Relaxed structures from a DFT study of an adlayer of Al(CH3) on Ru(10-15)

They can include metastable forms and reference structures, such as a clean host or a free molecule. Learned potentials proposed many of the starting structures, and made any amorphous part.

A slab (Al12C12H36Ru80), relaxed in rev-vdW-DF2 with the first 40 atoms held:
140
Lattice="12.5651 0 0 -1.1695 10.7792 0 0 0 25" pbc="T T F"
Ru 6.883 0.747 6
Ru 6.591 3.442 6
Ru 6.299 6.136 6
Ru 6.006 8.831 6
Ru 0.308 0.034 6.134
Ru 0.016 2.728 6.134
Ru -0.276 5.423 6.134
Ru -0.569 8.118 6.134
Ru 4.544 1.856 6.803
Ru 4.252 4.551 6.803
Ru 3.96 7.246 6.803
Ru 3.667 9.941 6.803
Ru 10.535 1.143 6.937
Ru 10.242 3.838 6.937
Ru 9.95 6.533 6.937
Ru 9.657 9.227 6.937
Ru 2.498 0.271 7.607
Ru 2.205 2.966 7.607
Ru 1.913 5.661 7.607
Ru 1.621 8.355 7.607
Ru 8.196 2.252 7.741
Ru 7.903 4.947 7.741
Ru 7.611 7.642 7.741
Ru 7.318 10.337 7.741
Ru 0.159 1.381 8.411
Ru -0.134 4.075 8.411
Ru -0.426 6.77 8.411
Ru -0.718 9.465 8.411
Ru 6.149 0.667 8.544
Ru 5.857 3.362 8.544
Ru 5.564 6.057 8.544
Ru 5.272 8.752 8.544
Ru 10.385 2.49 9.214
Ru 10.092 5.185 9.214
Ru 9.8 7.88 9.214
Ru 9.508 10.574 9.214
Ru 3.81 1.777 9.348
Ru 3.518 4.471 9.348
Ru 3.225 7.166 9.348
Ru 2.933 9.861 9.348
Ru 8.325 0.898 10.012
Ru 8.03 3.598 10.012
Ru 7.741 6.3 10.013
Ru 7.447 8.988 10.007
Ru 1.173 5.584 10.145
Ru 1.753 0.19 10.153
Ru 1.474 2.881 10.155
Ru 0.882 8.277 10.159
Ru 6 2.022 10.803
Ru 5.712 4.702 10.794
Ru 5.411 7.418 10.803
Ru 5.116 10.086 10.81
Ru 11.956 1.295 10.915
Ru 11.661 3.992 10.861
Ru 11.372 6.69 10.916
Ru 11.084 9.38 10.928
Ru 3.95 0.43 11.535
Ru 3.369 5.822 11.524
Ru 3.642 3.116 11.608
Ru 3.055 8.511 11.611
Ru 9.575 2.411 11.736
Ru 9.284 5.09 11.744
Ru 9.006 7.799 11.745
Ru 8.711 10.484 11.738
Ru 1.268 4.204 12.4
Ru 7.567 0.83 12.49
Ru 1.556 1.58 12.482
Ru 7.257 3.514 12.521
Ru 6.991 6.2 12.484
Ru 0.982 6.932 12.464
Ru 0.698 9.589 12.459
Ru 6.698 8.907 12.605
Ru 11.813 2.701 13.086
Ru 11.533 5.289 13.081
Ru 11.254 8.02 13.194
Ru 10.948 10.747 13.17
Ru 5.255 1.916 13.301
Ru 4.958 4.643 13.286
Ru 4.678 7.24 13.363
Ru 4.36 10.092 13.384
Al 3.219 0.338 13.93
Al 2.641 5.722 13.903
Al 9.958 1.098 13.979
Al 9.38 6.46 13.998
Al 9.732 3.784 14.146
Al 9.063 9.167 14.121
Al 3.024 3.062 14.261
Al 2.486 8.432 14.278
Al -0.084 6.623 14.926
Al 0.351 1.576 14.965
Al 5.782 8.8 15.002
Al -0.477 9.514 15.018
H 5.611 1.758 15.149
H 5.394 4.883 15.088
C 5.59 0.583 15.211
C 5.137 6.032 15.16
C 8.846 0.991 15.633
H 8.064 1.758 15.63
H 6.075 6.339 15.632
H 8.379 0.002 15.679
H 6.542 0.452 15.738
C 8.387 6.378 15.727
H 7.816 5.448 15.818
H 7.704 7.229 15.803
H 4.365 6.042 15.945
H 4.799 0.408 15.961
C 9.639 3.76 16.149
C 9.159 9.222 16.147
C 3.147 3.146 16.278
C 2.438 8.292 16.295
H 9.566 10.199 16.435
H 9.441 1.104 16.549
H 10.294 2.953 16.493
H 4.143 3.562 16.504
H 10.066 4.7 16.515
H 9.88 8.453 16.461
H 8.65 3.627 16.607
H 9.072 6.449 16.584
H 3.204 7.554 16.582
H 8.246 9.065 16.728
H 2.747 9.262 16.719
H 3.09 2.159 16.763
H 2.392 3.787 16.756
H -0.448 5.02 16.849
C 0.11 5.964 16.782
H 1.518 8.003 16.802
C 0.224 2.039 16.881
H 0.167 3.129 16.996
C 5.843 8.829 16.984
C -0.232 9.719 16.991
H 1.152 5.764 17.073
H 11.85 1.61 17.27
H 4.805 8.827 17.345
H 0.699 10.229 17.274
H 6.343 7.948 17.414
H 6.33 9.725 17.394
H -1.073 10.293 17.395
H 1.045 1.668 17.505
H -0.319 6.654 17.525
H -0.242 8.739 17.488

A slab (Al12C12H36Ru80), relaxed in rev-vdW-DF2 with the first 40 atoms held:
140
Lattice="12.5651 0 0 -1.1695 10.7792 0 0 0 25" pbc="T T F"
Ru 6.883 0.747 6
Ru 6.591 3.442 6
Ru 6.299 6.136 6
Ru 6.006 8.831 6
Ru 0.308 0.034 6.134
Ru 0.016 2.728 6.134
Ru -0.276 5.423 6.134
Ru -0.569 8.118 6.134
Ru 4.544 1.856 6.803
Ru 4.252 4.551 6.803
Ru 3.96 7.246 6.803
Ru 3.667 9.941 6.803
Ru 10.535 1.143 6.937
Ru 10.242 3.838 6.937
Ru 9.95 6.533 6.937
Ru 9.657 9.227 6.937
Ru 2.498 0.271 7.607
Ru 2.205 2.966 7.607
Ru 1.913 5.661 7.607
Ru 1.621 8.355 7.607
Ru 8.196 2.252 7.741
Ru 7.903 4.947 7.741
Ru 7.611 7.642 7.741
Ru 7.318 10.337 7.741
Ru 0.159 1.381 8.411
Ru -0.134 4.075 8.411
Ru -0.426 6.77 8.411
Ru -0.718 9.465 8.411
Ru 6.149 0.667 8.544
Ru 5.857 3.362 8.544
Ru 5.564 6.057 8.544
Ru 5.272 8.752 8.544
Ru 10.385 2.49 9.214
Ru 10.092 5.185 9.214
Ru 9.8 7.88 9.214
Ru 9.508 10.574 9.214
Ru 3.81 1.777 9.348
Ru 3.518 4.471 9.348
Ru 3.225 7.166 9.348
Ru 2.933 9.861 9.348
Ru 8.335 0.898 10.008
Ru 8.031 3.597 10.004
Ru 7.743 6.297 10.007
Ru 7.449 8.988 10.005
Ru 1.464 2.877 10.14
Ru 1.168 5.589 10.139
Ru 1.746 0.185 10.165
Ru 0.873 8.284 10.174
Ru 6 2.014 10.799
Ru 5.719 4.7 10.787
Ru 5.406 7.417 10.8
Ru 5.116 10.085 10.78
Ru 11.965 1.294 10.923
Ru 11.656 3.986 10.853
Ru 11.377 6.697 10.919
Ru 11.099 9.39 10.941
Ru 3.352 5.817 11.54
Ru 3.911 0.44 11.592
Ru 3.649 3.117 11.575
Ru 3.047 8.494 11.595
Ru 9.589 2.419 11.724
Ru 9.292 5.091 11.75
Ru 9.014 7.796 11.738
Ru 8.723 10.479 11.732
Ru 1.26 4.22 12.353
Ru 7.515 0.808 12.513
Ru 1.596 1.565 12.533
Ru 7.284 3.506 12.508
Ru 7.003 6.205 12.469
Ru 0.994 6.915 12.503
Ru 0.744 9.634 12.537
Ru 6.695 8.898 12.593
Ru 11.817 2.701 13.092
Ru 11.539 5.284 13.08
Ru 11.25 8.03 13.198
Ru 4.355 10.03 13.248
Ru 10.952 10.757 13.193
Ru 5.29 1.933 13.251
Ru 5.014 4.623 13.26
Ru 4.674 7.214 13.353
Al 9.893 1.102 13.956
Al 2.637 5.661 13.987
Al 9.382 6.47 14.014
Al 2.991 3.127 14.089
Al 9.034 9.18 14.088
Al 9.778 3.791 14.182
Al 3.357 0.412 14.269
Al 2.464 8.396 14.267
Al -0.169 6.636 14.947
Al 0.38 1.568 14.958
Al 5.692 8.84 14.998
H 5.445 4.875 15.077
C 5.292 6.043 15.109
Al -0.571 9.486 15.071
H 7.853 0.184 15.344
H 7.791 1.94 15.344
C 8.476 1.085 15.412
H 6.29 6.323 15.454
C 2.678 4.285 15.835
C 8.544 6.412 15.829
H 7.987 5.485 16.003
H 4.604 6.142 15.961
H 7.872 7.262 15.982
H 2.49 5.361 16.073
C 8.962 9.442 16.095
C 3.639 0.808 16.249
C 9.659 3.653 16.18
H 1.806 3.801 16.292
C 2.394 8.204 16.283
H 9.411 10.414 16.34
H 4.689 0.526 16.434
H 8.946 1.087 16.406
H 3.585 4.058 16.416
H 3.54 1.867 16.527
H 10.243 2.777 16.492
H 8.654 3.568 16.613
H 10.148 4.537 16.604
H 9.327 6.484 16.599
H 3.009 7.343 16.594
H 9.59 8.665 16.552
H 7.987 9.406 16.585
H 2.871 9.099 16.705
H -0.228 4.889 16.792
C -0.131 5.982 16.819
H 1.426 8.101 16.775
H 3.002 0.234 16.933
C 0.333 1.958 16.9
C 5.753 8.806 16.978
H 0.131 3.02 17.097
C -0.484 9.502 17.069
H 12.049 1.399 17.326
H 11.545 6.369 17.344
H 4.776 8.465 17.348
H 0.75 6.238 17.421
H 6.515 8.13 17.392
H 5.931 9.813 17.387
H 1.235 1.664 17.453
H -0.614 8.485 17.465
H 0.444 9.903 17.49
H 11.249 10.104 17.454

A slab (Al14C14H42Ru80), relaxed in rev-vdW-DF2 with the first 40 atoms held:
150
Lattice="12.5651 0 0 -1.1695 10.7792 0 0 0 25" pbc="T T F"
Ru 6.883 0.747 6
Ru 6.591 3.442 6
Ru 6.299 6.136 6
Ru 6.006 8.831 6
Ru 0.308 0.034 6.134
Ru 0.016 2.728 6.134
Ru -0.276 5.423 6.134
Ru -0.569 8.118 6.134
Ru 4.544 1.856 6.803
Ru 4.252 4.551 6.803
Ru 3.96 7.246 6.803
Ru 3.667 9.941 6.803
Ru 10.535 1.143 6.937
Ru 10.242 3.838 6.937
Ru 9.95 6.533 6.937
Ru 9.657 9.227 6.937
Ru 2.498 0.271 7.607
Ru 2.205 2.966 7.607
Ru 1.913 5.661 7.607
Ru 1.621 8.355 7.607
Ru 8.196 2.252 7.741
Ru 7.903 4.947 7.741
Ru 7.611 7.642 7.741
Ru 7.318 10.337 7.741
Ru 0.159 1.381 8.411
Ru -0.134 4.075 8.411
Ru -0.426 6.77 8.411
Ru -0.718 9.465 8.411
Ru 6.149 0.667 8.544
Ru 5.857 3.362 8.544
Ru 5.564 6.057 8.544
Ru 5.272 8.752 8.544
Ru 10.385 2.49 9.214
Ru 10.092 5.185 9.214
Ru 9.8 7.88 9.214
Ru 9.508 10.574 9.214
Ru 3.81 1.777 9.348
Ru 3.518 4.471 9.348
Ru 3.225 7.166 9.348
Ru 2.933 9.861 9.348
Ru 8.322 0.901 10.02
Ru 8.028 3.596 9.998
Ru 7.734 6.296 10.004
Ru 7.448 8.991 10.003
Ru 1.463 2.876 10.136
Ru 1.169 5.582 10.133
Ru 0.882 8.28 10.149
Ru 1.75 0.193 10.157
Ru 5.997 2.014 10.787
Ru 5.71 4.7 10.79
Ru 5.411 7.415 10.81
Ru 5.117 10.102 10.787
Ru 11.963 1.289 10.937
Ru 11.659 3.988 10.861
Ru 11.37 6.693 10.925
Ru 11.096 9.386 10.934
Ru 3.359 5.821 11.507
Ru 3.912 0.435 11.577
Ru 3.622 3.112 11.588
Ru 3.053 8.502 11.598
Ru 9.582 2.402 11.733
Ru 9.296 5.104 11.728
Ru 9.019 7.791 11.717
Ru 8.718 10.492 11.727
Ru 1.269 4.2 12.368
Ru 0.731 9.614 12.436
Ru 7.536 0.822 12.517
Ru 1.57 1.563 12.537
Ru 7.002 6.209 12.476
Ru 0.969 6.931 12.459
Ru 7.283 3.523 12.583
Ru 6.698 8.912 12.585
Ru 11.815 2.705 13.101
Ru 11.54 5.267 13.084
Ru 11.269 8.05 13.211
Ru 10.971 10.713 13.223
Ru 5.215 1.939 13.341
Ru 4.95 4.671 13.299
Ru 4.661 7.263 13.347
Ru 4.333 10.04 13.328
Al 2.617 5.704 13.873
Al 9.96 1.082 13.969
Al 9.445 6.474 13.964
Al 8.934 9.144 14.01
Al 9.568 3.768 14.071
Al 3.167 0.355 14.173
Al 2.987 3.1 14.235
Al 2.436 8.403 14.228
Al -0.057 6.704 14.911
Al 0.318 1.506 15.001
Al 6.373 3.427 14.99
Al 5.819 8.931 14.965
C 5.2 5.802 15.097
H 4.797 6.951 15.118
Al 5.583 0.643 15.439
Al 11.257 9.354 15.362
H 6.221 5.954 15.459
C 8.818 1.004 15.627
H 8.119 1.851 15.624
H 8.21 0.089 15.662
C 8.554 6.345 15.726
H 8.058 5.379 15.828
H 7.805 7.127 15.848
H 4.585 5.482 15.954
C 2.708 3.739 16.145
C 9.849 3.719 16.064
C 9.061 9.249 16.107
C 2.954 0.389 16.2
C 2.412 8.032 16.221
H 10.479 2.857 16.291
H 10.43 4.611 16.316
H 2.55 4.83 16.251
H 1.925 0.048 16.378
H 7.997 9.205 16.36
H 2.727 7.007 16.48
H 9.369 1.062 16.578
H 0.121 4.846 16.648
H 9.275 6.42 16.554
H 3.192 8.7 16.609
H 9.389 10.193 16.565
H 3.046 1.37 16.682
H 1.87 3.283 16.681
H 3.631 3.515 16.705
H 8.968 3.683 16.712
C -0.009 5.933 16.737
H 9.483 8.414 16.677
H 1.499 8.24 16.784
H 2.388 10.459 16.777
C 5.953 8.499 16.921
C 0.039 1.823 16.951
C 6.508 3.71 16.963
H 6.556 7.609 17.144
H -0.129 2.886 17.17
H 6.86 4.714 17.239
H 11.58 6.106 17.217
H 11.684 1.293 17.253
H 4.933 8.282 17.274
C -0.803 9.229 17.303
C 5.797 0.631 17.415
H 5.496 3.6 17.383
H 0.766 6.324 17.407
H 7.146 2.978 17.472
H 6.333 9.323 17.539
H 0.851 1.462 17.595
H 0.25 9.33 17.582
H 6.839 0.787 17.725
H 11.415 8.255 17.681
H 4.287 10.456 17.841
H 5.184 1.428 17.86
H 11.206 10.001 17.856

A slab (Al14C14H42Ru80), relaxed in rev-vdW-DF2 with the first 40 atoms held:
150
Lattice="12.5651 0 0 -1.1695 10.7792 0 0 0 25" pbc="T T F"
Ru 6.883 0.747 6
Ru 6.591 3.442 6
Ru 6.299 6.136 6
Ru 6.006 8.831 6
Ru 0.308 0.034 6.134
Ru 0.016 2.728 6.134
Ru -0.276 5.423 6.134
Ru -0.569 8.118 6.134
Ru 4.544 1.856 6.803
Ru 4.252 4.551 6.803
Ru 3.96 7.246 6.803
Ru 3.667 9.941 6.803
Ru 10.535 1.143 6.937
Ru 10.242 3.838 6.937
Ru 9.95 6.533 6.937
Ru 9.657 9.227 6.937
Ru 2.498 0.271 7.607
Ru 2.205 2.966 7.607
Ru 1.913 5.661 7.607
Ru 1.621 8.355 7.607
Ru 8.196 2.252 7.741
Ru 7.903 4.947 7.741
Ru 7.611 7.642 7.741
Ru 7.318 10.337 7.741
Ru 0.159 1.381 8.411
Ru -0.134 4.075 8.411
Ru -0.426 6.77 8.411
Ru -0.718 9.465 8.411
Ru 6.149 0.667 8.544
Ru 5.857 3.362 8.544
Ru 5.564 6.057 8.544
Ru 5.272 8.752 8.544
Ru 10.385 2.49 9.214
Ru 10.092 5.185 9.214
Ru 9.8 7.88 9.214
Ru 9.508 10.574 9.214
Ru 3.81 1.777 9.348
Ru 3.518 4.471 9.348
Ru 3.225 7.166 9.348
Ru 2.933 9.861 9.348
Ru 8.325 0.9 10.022
Ru 8.034 3.597 9.991
Ru 7.735 6.296 10.013
Ru 7.446 8.988 9.994
Ru 1.467 2.871 10.109
Ru 1.162 5.593 10.124
Ru 1.747 0.189 10.155
Ru 0.881 8.281 10.156
Ru 6.005 2.02 10.767
Ru 5.712 4.697 10.784
Ru 5.405 7.418 10.816
Ru 5.117 10.097 10.78
Ru 11.958 1.293 10.919
Ru 11.65 3.989 10.921
Ru 11.381 6.691 10.927
Ru 11.089 9.383 10.96
Ru 3.362 5.811 11.497
Ru 3.916 0.434 11.581
Ru 3.615 3.114 11.639
Ru 3.05 8.506 11.606
Ru 9.582 2.412 11.729
Ru 9.306 5.088 11.714
Ru 9.012 7.803 11.722
Ru 8.72 10.475 11.729
Ru 1.274 4.201 12.336
Ru 1.567 1.558 12.357
Ru 1 6.943 12.419
Ru 7.518 0.818 12.506
Ru 6.957 6.201 12.488
Ru 0.725 9.625 12.523
Ru 7.304 3.524 12.561
Ru 6.707 8.91 12.569
Ru 11.856 2.635 13.18
Ru 11.555 5.342 13.172
Ru 11.273 8.018 13.21
Ru 10.961 10.763 13.212
Ru 5.281 1.944 13.284
Ru 4.962 4.64 13.303
Ru 4.65 7.259 13.345
Ru 4.338 10.035 13.332
Al 9.816 1.059 13.924
Al 2.656 5.588 13.854
Al 9.306 6.458 13.896
Al 3.183 0.501 14.102
Al 9.684 3.777 14.089
Al 9.088 9.156 14.106
Al 2.431 8.436 14.254
Al 0.523 4.108 14.788
Al 6.312 3.419 15.01
Al 5.835 8.887 14.96
Al -0.38 9.508 15.001
H 4.706 6.921 15.133
C 4.943 5.741 15.151
Al 11.794 6.647 15.247
Al 12.286 1.398 15.276
Al 5.703 0.611 15.397
H 7.992 1.698 15.644
C 8.304 6.346 15.608
H 7.523 7.109 15.601
C 8.781 0.932 15.656
H 7.828 5.366 15.677
H 5.908 5.806 15.668
H 7.136 10.723 15.735
H 4.202 5.447 15.918
C 2.962 1.264 15.955
H 3.57 2.178 16.033
H 1.926 1.598 16.125
C 9.582 3.724 16.093
C 9.073 9.161 16.13
C 2.35 8.081 16.238
H 10.268 2.943 16.43
H 9.817 8.42 16.448
H 2.495 3.81 16.475
C 1.589 4.431 16.469
H 9.974 4.678 16.454
H 8.902 6.487 16.519
H 3.214 7.457 16.512
H 9.426 10.14 16.472
H 9.345 1.077 16.588
H 8.627 3.556 16.595
H 1.894 5.478 16.617
H 1.462 7.552 16.599
H 8.149 8.938 16.666
H 3.215 0.603 16.792
H 2.424 9.012 16.82
C 5.872 8.49 16.922
C 6.317 3.684 16.991
C -0.24 9.613 16.996
C 11.703 6.397 17.227
H 6.366 7.539 17.165
C 12.168 1.684 17.253
H 5.258 3.642 17.305
H 6.712 4.661 17.302
H 4.828 8.417 17.257
H 0.472 10.369 17.341
C 5.696 0.558 17.383
H 0.998 4.16 17.358
H 0.059 8.664 17.444
H 11.34 9.863 17.406
H 11.931 2.73 17.49
H 11.472 5.349 17.465
H 6.346 9.276 17.523
H 6.854 2.911 17.552
H 11.367 1.062 17.685
H 10.91 7.024 17.665
H 4.037 10.413 17.725
H 6.714 0.57 17.797
H 0.531 1.424 17.778
H 5.145 1.407 17.804
H 0.072 6.641 17.75

A slab (Al14C14H42Ru80), relaxed in rev-vdW-DF2 with the first 40 atoms held:
150
Lattice="12.5651 0 0 -1.1695 10.7792 0 0 0 25" pbc="T T F"
Ru 6.883 0.747 6
Ru 6.591 3.442 6
Ru 6.299 6.136 6
Ru 6.006 8.831 6
Ru 0.308 0.034 6.134
Ru 0.016 2.728 6.134
Ru -0.276 5.423 6.134
Ru -0.569 8.118 6.134
Ru 4.544 1.856 6.803
Ru 4.252 4.551 6.803
Ru 3.96 7.246 6.803
Ru 3.667 9.941 6.803
Ru 10.535 1.143 6.937
Ru 10.242 3.838 6.937
Ru 9.95 6.533 6.937
Ru 9.657 9.227 6.937
Ru 2.498 0.271 7.607
Ru 2.205 2.966 7.607
Ru 1.913 5.661 7.607
Ru 1.621 8.355 7.607
Ru 8.196 2.252 7.741
Ru 7.903 4.947 7.741
Ru 7.611 7.642 7.741
Ru 7.318 10.337 7.741
Ru 0.159 1.381 8.411
Ru -0.134 4.075 8.411
Ru -0.426 6.77 8.411
Ru -0.718 9.465 8.411
Ru 6.149 0.667 8.544
Ru 5.857 3.362 8.544
Ru 5.564 6.057 8.544
Ru 5.272 8.752 8.544
Ru 10.385 2.49 9.214
Ru 10.092 5.185 9.214
Ru 9.8 7.88 9.214
Ru 9.508 10.574 9.214
Ru 3.81 1.777 9.348
Ru 3.518 4.471 9.348
Ru 3.225 7.166 9.348
Ru 2.933 9.861 9.348
Ru 8.322 0.901 10.02
Ru 8.028 3.596 9.998
Ru 7.734 6.296 10.004
Ru 7.448 8.991 10.003
Ru 1.463 2.876 10.136
Ru 1.169 5.582 10.133
Ru 0.882 8.28 10.149
Ru 1.75 0.192 10.158
Ru 5.996 2.014 10.787
Ru 5.71 4.701 10.789
Ru 5.411 7.414 10.81
Ru 5.117 10.102 10.787
Ru 11.963 1.289 10.937
Ru 11.659 3.988 10.861
Ru 11.37 6.693 10.926
Ru 11.096 9.386 10.934
Ru 3.358 5.821 11.507
Ru 3.912 0.435 11.578
Ru 3.622 3.112 11.588
Ru 3.053 8.501 11.598
Ru 9.582 2.402 11.733
Ru 9.296 5.104 11.728
Ru 9.019 7.791 11.717
Ru 8.717 10.492 11.727
Ru 1.269 4.2 12.368
Ru 0.731 9.615 12.437
Ru 7.536 0.822 12.516
Ru 1.57 1.563 12.536
Ru 7.002 6.208 12.476
Ru 0.969 6.931 12.459
Ru 7.282 3.523 12.583
Ru 6.698 8.911 12.585
Ru 11.814 2.705 13.101
Ru 11.54 5.266 13.084
Ru 11.269 8.05 13.211
Ru 10.971 10.713 13.223
Ru 5.215 1.939 13.342
Ru 4.948 4.671 13.299
Ru 4.66 7.262 13.348
Ru 4.334 10.04 13.328
Al 2.616 5.704 13.873
Al 9.961 1.082 13.968
Al 9.445 6.475 13.964
Al 8.934 9.144 14.01
Al 9.564 3.767 14.069
Al 3.167 0.355 14.176
Al 2.988 3.099 14.235
Al 2.437 8.403 14.227
Al -0.056 6.705 14.91
Al 0.323 1.504 14.999
Al 6.374 3.429 14.99
Al 5.82 8.927 14.965
C 5.198 5.804 15.096
H 4.792 6.951 15.119
Al 5.597 0.645 15.436
Al 11.267 9.355 15.358
H 6.218 5.955 15.46
C 8.816 1.003 15.626
H 8.117 1.849 15.622
H 8.21 0.087 15.656
C 8.55 6.343 15.723
H 8.052 5.378 15.822
H 7.801 7.127 15.843
H 4.582 5.48 15.951
C 2.707 3.741 16.144
C 9.848 3.719 16.062
C 9.059 9.249 16.103
C 2.95 0.39 16.201
C 2.414 8.032 16.22
H 10.475 2.855 16.289
H 10.43 4.609 16.313
H 2.545 4.832 16.25
H 1.924 0.05 16.393
H 7.999 9.201 16.37
H 2.73 7.008 16.481
H 9.365 1.06 16.577
H 0.12 4.848 16.649
H 9.268 6.418 16.554
H 3.194 8.702 16.608
H 9.392 10.192 16.559
H 3.049 1.372 16.681
H 1.868 3.284 16.679
H 3.628 3.52 16.705
H 8.966 3.685 16.709
C -0.009 5.934 16.737
H 9.49 8.413 16.667
H 1.501 8.24 16.783
H 2.392 10.462 16.771
C 0.037 1.826 16.948
C 5.954 8.497 16.922
C 6.506 3.714 16.963
H 6.559 7.608 17.146
H 11.684 1.294 17.249
H -0.136 2.889 17.162
H 6.857 4.717 17.239
H 11.579 6.109 17.216
H 4.934 8.278 17.274
C -0.802 9.229 17.302
C 5.801 0.63 17.413
H 5.493 3.603 17.381
H 0.766 6.325 17.407
H 7.143 2.982 17.474
H 6.332 9.323 17.538
H 0.85 1.47 17.594
H 0.252 9.322 17.582
H 6.843 0.785 17.727
H 11.407 8.258 17.68
H 4.289 10.456 17.838
H 5.187 1.427 17.857
H 11.211 10.006 17.851

A slab (Al14C14H42Ru80), relaxed in rev-vdW-DF2 with the first 40 atoms held:
150
Lattice="12.5651 0 0 -1.1695 10.7792 0 0 0 25" pbc="T T F"
Ru 6.883 0.747 6
Ru 6.591 3.442 6
Ru 6.299 6.136 6
Ru 6.006 8.831 6
Ru 0.308 0.034 6.134
Ru 0.016 2.728 6.134
Ru -0.276 5.423 6.134
Ru -0.569 8.118 6.134
Ru 4.544 1.856 6.803
Ru 4.252 4.551 6.803
Ru 3.96 7.246 6.803
Ru 3.667 9.941 6.803
Ru 10.535 1.143 6.937
Ru 10.242 3.838 6.937
Ru 9.95 6.533 6.937
Ru 9.657 9.227 6.937
Ru 2.498 0.271 7.607
Ru 2.205 2.966 7.607
Ru 1.913 5.661 7.607
Ru 1.621 8.355 7.607
Ru 8.196 2.252 7.741
Ru 7.903 4.947 7.741
Ru 7.611 7.642 7.741
Ru 7.318 10.337 7.741
Ru 0.159 1.381 8.411
Ru -0.134 4.075 8.411
Ru -0.426 6.77 8.411
Ru -0.718 9.465 8.411
Ru 6.149 0.667 8.544
Ru 5.857 3.362 8.544
Ru 5.564 6.057 8.544
Ru 5.272 8.752 8.544
Ru 10.385 2.49 9.214
Ru 10.092 5.185 9.214
Ru 9.8 7.88 9.214
Ru 9.508 10.574 9.214
Ru 3.81 1.777 9.348
Ru 3.518 4.471 9.348
Ru 3.225 7.166 9.348
Ru 2.933 9.861 9.348
Ru 8.325 0.9 10.023
Ru 8.035 3.597 9.991
Ru 7.735 6.296 10.013
Ru 7.446 8.988 9.995
Ru 1.467 2.871 10.109
Ru 1.162 5.593 10.123
Ru 1.747 0.189 10.155
Ru 0.881 8.281 10.156
Ru 6.005 2.02 10.766
Ru 5.712 4.697 10.785
Ru 5.405 7.418 10.817
Ru 5.117 10.097 10.78
Ru 11.959 1.293 10.919
Ru 11.651 3.989 10.92
Ru 11.381 6.691 10.926
Ru 11.089 9.383 10.96
Ru 3.362 5.811 11.497
Ru 3.916 0.434 11.581
Ru 3.614 3.114 11.64
Ru 3.05 8.506 11.606
Ru 9.582 2.412 11.73
Ru 9.306 5.088 11.714
Ru 9.013 7.803 11.722
Ru 8.72 10.475 11.73
Ru 1.275 4.201 12.335
Ru 1.568 1.558 12.357
Ru 1 6.943 12.419
Ru 7.518 0.818 12.506
Ru 6.957 6.201 12.489
Ru 0.725 9.625 12.523
Ru 7.304 3.523 12.561
Ru 6.708 8.91 12.569
Ru 11.857 2.635 13.18
Ru 11.556 5.341 13.171
Ru 11.273 8.017 13.21
Ru 10.961 10.763 13.213
Ru 5.28 1.944 13.284
Ru 4.963 4.64 13.303
Ru 4.651 7.26 13.345
Ru 4.338 10.035 13.332
Al 9.816 1.058 13.924
Al 2.658 5.588 13.853
Al 9.307 6.458 13.895
Al 3.182 0.501 14.103
Al 9.685 3.777 14.089
Al 9.089 9.155 14.107
Al 2.431 8.435 14.254
Al 0.527 4.106 14.785
Al 6.312 3.419 15.011
Al 5.835 8.888 14.96
Al -0.382 9.506 15.002
H 4.714 6.922 15.134
C 4.947 5.742 15.15
Al 11.797 6.645 15.246
Al 12.286 1.399 15.276
Al 5.704 0.612 15.397
H 7.993 1.698 15.645
C 8.303 6.346 15.606
H 7.522 7.108 15.598
C 8.783 0.932 15.656
H 7.831 5.365 15.677
H 5.914 5.806 15.663
H 7.138 10.723 15.736
H 4.21 5.448 15.92
C 2.961 1.257 15.958
H 3.571 2.17 16.039
H 1.926 1.591 16.131
C 9.584 3.724 16.094
C 9.075 9.159 16.132
C 2.349 8.082 16.238
H 10.273 2.946 16.43
H 2.521 3.822 16.449
C 1.607 4.431 16.457
H 9.971 4.68 16.454
H 8.903 6.49 16.515
H 3.209 7.455 16.513
H 9.821 8.421 16.45
H 9.425 10.14 16.474
H 9.348 1.077 16.587
H 8.63 3.551 16.595
H 1.9 5.481 16.611
H 1.458 7.56 16.601
H 8.152 8.934 16.668
H 3.214 0.594 16.794
H 2.427 9.014 16.819
C 5.872 8.488 16.922
C 6.318 3.684 16.992
C -0.245 9.609 16.998
C 11.711 6.383 17.225
H 6.367 7.537 17.163
C 12.171 1.689 17.253
H 5.26 3.642 17.306
H 6.713 4.662 17.301
H 4.828 8.413 17.257
H 0.482 10.35 17.346
C 5.698 0.558 17.382
H 1.03 4.146 17.351
H 0.033 8.653 17.446
H 11.34 9.88 17.407
H 11.945 2.737 17.488
H 11.492 5.331 17.457
H 6.345 9.274 17.525
H 6.857 2.912 17.553
H 11.363 1.076 17.686
H 0.078 6.634 17.749
H 10.911 6.998 17.668
H 4.04 10.413 17.726
H 6.716 0.572 17.796
H 0.53 1.42 17.779
H 5.146 1.407 17.803
